Relaxed structures: Pm-3m CoAl(110) on I4/mmm Pt2Si(101)

5 cells of CoAl(110) on 4 of Pt2Si(101), with [1-10] along [010]; the film is strained by +1.4% and −1.1% in the plane and +0.0% along its normal. The learned potential PET-MAD placed the film on the substrate, for up to three pairs of terminations. DFT then relaxed up to 6 Å on each side of the interface, with the rest of the substrate held and the rest of the film rigid, and the same atoms of each slab alone.

The interface (30 Al, 30 Co, 32 Pt and 16 Si atoms), relaxed in r2SCAN+rVV10:
108
Lattice="3.9379 0 0 0 14.2776 0 0 0 38.4" pbc="T T F"
Pt 1.966 1.586 7.616
Pt 3.935 5.156 7.616
Pt 1.966 8.725 7.616
Pt 3.935 12.294 7.616
Si 3.936 0.376 8.095
Si 1.967 3.946 8.095
Si 3.936 7.515 8.095
Si 1.967 11.084 8.095
Pt 3.936 2.788 9.056
Pt 1.967 6.358 9.056
Pt 3.936 9.927 9.056
Pt 1.967 13.497 9.056
Pt 3.937 0.417 10.632
Pt 1.968 3.987 10.632
Pt 3.937 7.556 10.632
Pt 1.968 11.126 10.632
Si 3.937 2.768 11.464
Si 1.968 6.337 11.464
Si 3.937 9.907 11.464
Si 1.968 13.476 11.464
Pt 1.969 1.553 12.269
Pt 0 5.122 12.269
Pt 1.969 8.691 12.269
Pt 0 12.261 12.269
Pt 0 2.639 13.911
Pt 1.969 6.208 13.911
Pt 0 9.778 13.911
Pt 1.969 13.347 13.911
Si 1.969 8.555 14.678
Si 0 12.137 14.676
Si 1.97 1.464 14.751
Si 0 4.954 14.791
Pt 0.002 0.244 15.518
Pt 0 7.328 15.518
Pt 1.97 10.92 15.502
Pt 1.97 3.767 15.618
Pt 0.001 12.115 17.049
Pt 1.97 8.588 17.076
Pt 1.974 1.377 17.18
Pt 0.001 4.918 17.245
Si 0.002 7.377 17.937
Si 0.003 0.145 17.983
Si 1.97 10.939 18.025
Pt 1.971 6.364 18.725
Pt 0.001 9.745 18.655
Pt 1.97 13.209 18.692
Pt 0.009 2.49 18.782
Si 1.979 3.961 18.773
Co 1.982 10.98 20.496
Al 0.015 12.507 20.645
Al 0.015 6.665 20.696
Al 0.016 0.998 20.812
Co 1.983 2.503 20.783
Co 1.986 8.07 20.843
Al 0.014 3.916 20.877
Co 1.984 5.25 20.95
Al 0.016 9.525 20.98
Co 1.986 13.916 21.012
Al 1.985 1.044 22.84
Co 0.016 2.447 22.831
Al 1.984 3.859 22.846
Al 1.985 6.724 22.829
Co 0.016 8.126 22.841
Al 1.985 9.587 22.77
Co 0.016 11.043 22.785
Al 1.985 12.416 22.776
Co 0.016 13.864 22.848
Co 0.015 5.299 22.863
Al 0.016 1.007 24.817
Co 1.985 2.443 24.818
Al 0.016 3.872 24.823
Co 1.985 5.299 24.827
Al 0.016 6.726 24.826
Co 1.985 8.161 24.808
Al 0.016 9.588 24.793
Co 1.985 11.009 24.787
Al 0.016 12.44 24.806
Co 1.985 13.86 24.815
Al 1.985 1.016 26.807
Co 0.016 2.443 26.798
Al 1.985 3.871 26.807
Co 0.016 5.299 26.798
Al 1.985 6.727 26.807
Co 0.016 8.154 26.798
Al 1.985 9.582 26.807
Co 0.016 11.01 26.798
Al 1.985 12.438 26.807
Co 0.016 13.865 26.798
Al 0.016 1.016 28.797
Co 1.985 2.443 28.751
Al 0.016 3.871 28.797
Co 1.985 5.298 28.751
Al 0.016 6.727 28.797
Co 1.985 8.154 28.751
Al 0.016 9.582 28.797
Co 1.985 11.009 28.751
Al 0.016 12.438 28.797
Co 1.985 13.865 28.751
Co 0.016 2.442 30.683
Co 0.016 5.298 30.683
Co 0.016 8.153 30.683
Co 0.016 11.009 30.683
Co 0.016 13.864 30.683
Al 1.985 1.017 30.843
Al 1.985 3.873 30.843
Al 1.985 6.728 30.843
Al 1.985 9.584 30.843
Al 1.985 12.439 30.843

The strained slab of Pm-3m CoAl(110) alone (30 Al and 30 Co atoms), relaxed in r2SCAN+rVV10:
60
Lattice="3.9379 0 0 0 14.2776 0 0 0 24" pbc="T T F"
Al 0.024 1.022 6.926
Al 0.024 3.878 6.926
Al 0.024 6.733 6.926
Al 0.024 9.589 6.926
Al 0.024 12.444 6.926
Co 1.992 2.45 7.102
Co 1.992 5.305 7.102
Co 1.992 8.161 7.102
Co 1.992 11.016 7.102
Co 1.992 13.872 7.102
Al 1.993 1.022 9.002
Co 0.024 2.45 9.03
Al 1.993 3.877 9.002
Co 0.024 5.305 9.03
Al 1.993 6.733 9.002
Co 0.024 8.161 9.03
Al 1.993 9.588 9.002
Co 0.024 11.016 9.03
Al 1.993 12.444 9.002
Co 0.024 13.872 9.03
Al 0.024 1.022 10.995
Co 1.993 2.45 11.004
Al 0.024 3.877 10.995
Co 1.993 5.305 11.004
Al 0.024 6.733 10.995
Co 1.993 8.161 11.004
Al 0.024 9.588 10.995
Co 1.993 11.016 11.004
Al 0.024 12.444 10.995
Co 1.993 13.872 11.004
Al 1.992 1.022 12.994
Co 0.024 2.45 12.985
Al 1.992 3.877 12.994
Co 0.024 5.305 12.985
Al 1.992 6.733 12.994
Co 0.024 8.161 12.985
Al 1.992 9.588 12.994
Co 0.024 11.016 12.985
Al 1.992 12.444 12.994
Co 0.024 13.872 12.985
Co 1.993 2.449 14.938
Co 1.993 5.305 14.938
Co 1.993 8.16 14.938
Co 1.993 11.016 14.938
Co 1.993 13.871 14.938
Al 0.024 1.022 14.984
Al 0.024 3.878 14.984
Al 0.024 6.733 14.984
Al 0.024 9.589 14.984
Al 0.024 12.444 14.984
Co 0.024 2.449 16.87
Co 0.024 5.304 16.87
Co 0.024 8.16 16.87
Co 0.024 11.015 16.87
Co 0.024 13.871 16.87
Al 1.993 1.023 17.03
Al 1.993 3.879 17.03
Al 1.993 6.734 17.03
Al 1.993 9.59 17.03
Al 1.993 12.445 17.03
